Relaxed crystal structures

Al2SnO5 (P-3m1), relaxed in r2SCAN+rVV10:
{"group": "P-3m1", "cell": {"a": 3.068, "c": 11.933}, "sites": [["Al", "2c", 0, 0, 0.3604], ["Sn", "1a", 0, 0, 0], ["O", "1b", 0, 0, 0.5], ["O", "2d", "1/3", "2/3", 0.0878], ["O", "2d", "1/3", "2/3", 0.6856]]}

Al2SnO5 (C2/c), relaxed in r2SCAN+rVV10:
{"group": "C2/c", "cell": {"a": 12.442, "b": 4.805, "c": 5.293, "beta": 101.93}, "sites": [["Sn", "4d", 0.25, 0.25, 0.5], ["Al", "8f", 0.055, 0.2519, 0.0569], ["O", "4e", 0, 0.5536, 0.25], ["O", "8f", 0.0872, 0.9129, 0.9203], ["O", "8f", 0.1928, 0.3987, 0.143]]}

Al2SnO5 (C2/c), relaxed in r2SCAN+rVV10:
{"group": "C2/c", "cell": {"a": 61.207, "b": 4.807, "c": 5.292, "beta": 92.19}, "sites": [["Al", "8f", 0.0112, 0.25, 0.0356], ["Al", "8f", 0.0671, 0.7499, 0.4923], ["Al", "8f", 0.0448, 0.25, 0.421], ["Al", "8f", 0.1228, 0.2515, 0.9476], ["Al", "8f", 0.1007, 0.7496, 0.8772], ["Sn", "8f", 0.1617, 0.2533, 0.3141], ["Sn", "8f", 0.2058, 0.2499, 0.6571], ["Sn", "4c", 0.25, 0.25, 0], ["O", "4e", 0, 0.5563, 0.25], ["O", "8f", 0.0171, 0.9035, 0.8914], ["O", "8f", 0.0559, 0.0564, 0.7067], ["O", "8f", 0.073, 0.4032, 0.3477], ["O", "8f", 0.0388, 0.5966, 0.5651], ["O", "8f", 0.1115, 0.5549, 0.1635], ["O", "8f", 0.1293, 0.912, 0.7989], ["O", "8f", 0.0948, 0.0952, 0.0221], ["O", "8f", 0.1501, 0.3978, -0.0229], ["O", "8f", 0.1744, 0.0804, 0.6353], ["O", "8f", 0.193, 0.4182, 0.3334], ["O", "8f", 0.2188, 0.0781, 0.9779], ["O", "8f", 0.237, 0.4216, 0.6789]]}

Al2SnO5 (Pnna), relaxed in r2SCAN+rVV10:
{"group": "Pnna", "cell": {"a": 5.297, "b": 12.408, "c": 4.794}, "sites": [["Al", "8e", 0.0305, 0.0558, 0.2559], ["Sn", "4d", 0.3739, 0.25, 0.25], ["O", "4c", 0.25, 0, 0.5504], ["O", "8e", 0.8659, 0.0894, 0.9248], ["O", "8e", 0.0694, 0.1844, 0.4446]]}

Al2SnO5 (P-1), relaxed in r2SCAN+rVV10:
{"group": "P-1", "cell": {"a": 7.476, "b": 8.3, "c": 5.889, "alpha": 89.61, "beta": 101.54, "gamma": 106.1}, "sites": [["Al", "2i", 0.3238, 0.6935, 0.4568], ["Sn", "2i", 0.2979, 0.697, 0.9447], ["Al", "2i", 0.1135, 0.3902, 0.6219], ["Sn", "2i", 0.1114, 0.9199, 0.1879], ["Al", "2i", 0.3057, 0.0711, 0.7061], ["Al", "2i", 0.2952, 0.341, 0.1902], ["O", "2i", 0.103, 0.1529, 0.1225], ["O", "2i", 0.1197, 0.6758, 0.1903], ["O", "2i", 0.2686, 0.4477, 0.9295], ["O", "2i", 0.2867, 0.9413, 0.9468], ["O", "2i", 0.1133, 0.1652, 0.6469], ["O", "2i", 0.1155, 0.6251, 0.6227], ["O", "2i", 0.2803, 0.457, 0.4282], ["O", "2i", 0.2998, 0.9305, 0.4825], ["O", "2i", 0.5046, 0.2731, 0.2608], ["O", "2i", 0.5115, 0.2434, 0.7456]]}

Al2SnO5 (Pnnm), relaxed in r2SCAN+rVV10:
{"group": "Pnnm", "cell": {"a": 7.829, "b": 8.298, "c": 6.054}, "sites": [["Sn", "4e", 0, 0, 0.2494], ["Al", "4g", 0.3713, 0.1201, 0.5], ["Al", "4g", 0.2431, 0.2378, 0], ["O", "4g", 0.4207, 0.3525, 0.5], ["O", "4g", 0.4352, 0.349, 0], ["O", "4g", 0.1011, 0.3977, 0], ["O", "8h", 0.2362, 0.1235, 0.2491]]}

Al2SnO5 (P2/m), relaxed in r2SCAN+rVV10:
{"group": "P2/m", "cell": {"a": 11.085, "b": 3.037, "c": 10.418, "beta": 97.6}, "sites": [["Sn", "1a", 0, 0, 0], ["Sn", "1d", 0.5, 0, 0], ["Sn", "2n", 0.4123, 0.5, 0.6768], ["Al", "2m", 0.3157, 0, 0.3835], ["Al", "2n", 0.0814, 0.5, 0.3035], ["Al", "2m", 0.1403, 0, 0.5976], ["Al", "2n", 0.262, 0.5, 0.0975], ["O", "2n", 0.2486, 0.5, 0.2648], ["O", "2m", 0.1475, 0, 0.4251], ["O", "2n", 0.3555, 0.5, 0.4858], ["O", "2m", 0.0424, 0, 0.1973], ["O", "2n", 0.0679, 0.5, 0.6304], ["O", "2m", 0.3311, 0, 0.0626], ["O", "2m", 0.2872, 0, 0.6891], ["O", "2n", 0.1231, 0.5, 0.9955], ["O", "2m", 0.534, 0, 0.6784], ["O", "2n", 0.4455, 0.5, 0.8781]]}

Al2SnO5 (P2/m), relaxed in r2SCAN:
{"group": "P2/m", "cell": {"a": 11.111, "b": 3.04, "c": 10.455, "beta": 97.71}, "sites": [["Sn", "1a", 0, 0, 0], ["Sn", "1d", 0.5, 0, 0], ["Sn", "2n", 0.4125, 0.5, 0.6764], ["Al", "2m", 0.3155, 0, 0.3836], ["Al", "2n", 0.0808, 0.5, 0.3033], ["Al", "2m", 0.1404, 0, 0.5969], ["Al", "2n", 0.2622, 0.5, 0.0981], ["O", "2n", 0.2483, 0.5, 0.2647], ["O", "2m", 0.1474, 0, 0.4248], ["O", "2n", 0.3553, 0.5, 0.4856], ["O", "2m", 0.0417, 0, 0.1973], ["O", "2n", 0.0682, 0.5, 0.6301], ["O", "2m", 0.3311, 0, 0.0628], ["O", "2m", 0.2874, 0, 0.6879], ["O", "2n", 0.1229, 0.5, 0.9969], ["O", "2m", 0.5339, 0, 0.6778], ["O", "2n", 0.4459, 0.5, 0.8779]]}

Al2SnO5 (P21/c), relaxed in r2SCAN+rVV10:
{"group": "P2_1/c", "cell": {"a": 24.458, "b": 4.807, "c": 5.291, "beta": 90.3}, "sites": [["Al", "4e", 0.042, 0, 0.3157], ["Al", "4e", 0.0979, 0.5001, 0.2557], ["Al", "4e", 0.182, 0.5004, 0.8877], ["Al", "4e", 0.2373, 0.5015, 0.3284], ["Sn", "4e", 0.3344, 0.5033, 0.9814], ["Sn", "4e", 0.4447, 0.0002, 0.1603], ["O", "4e", 0.0271, 0.6534, 0.1686], ["O", "4e", 0.07, 0.1936, 0.0357], ["O", "4e", 0.1127, 0.6532, 0.9033], ["O", "4e", 0.1671, 0.1548, 0.7398], ["O", "4e", 0.2091, 0.6951, 0.6069], ["O", "4e", 0.2536, 0.162, 0.4804], ["O", "4e", 0.3054, 0.6478, 0.3127], ["O", "4e", 0.3662, 0.1696, 0.1665], ["O", "4e", 0.4128, 0.6681, 0.9778], ["O", "4e", 0.4772, 0.171, 0.8455]]}
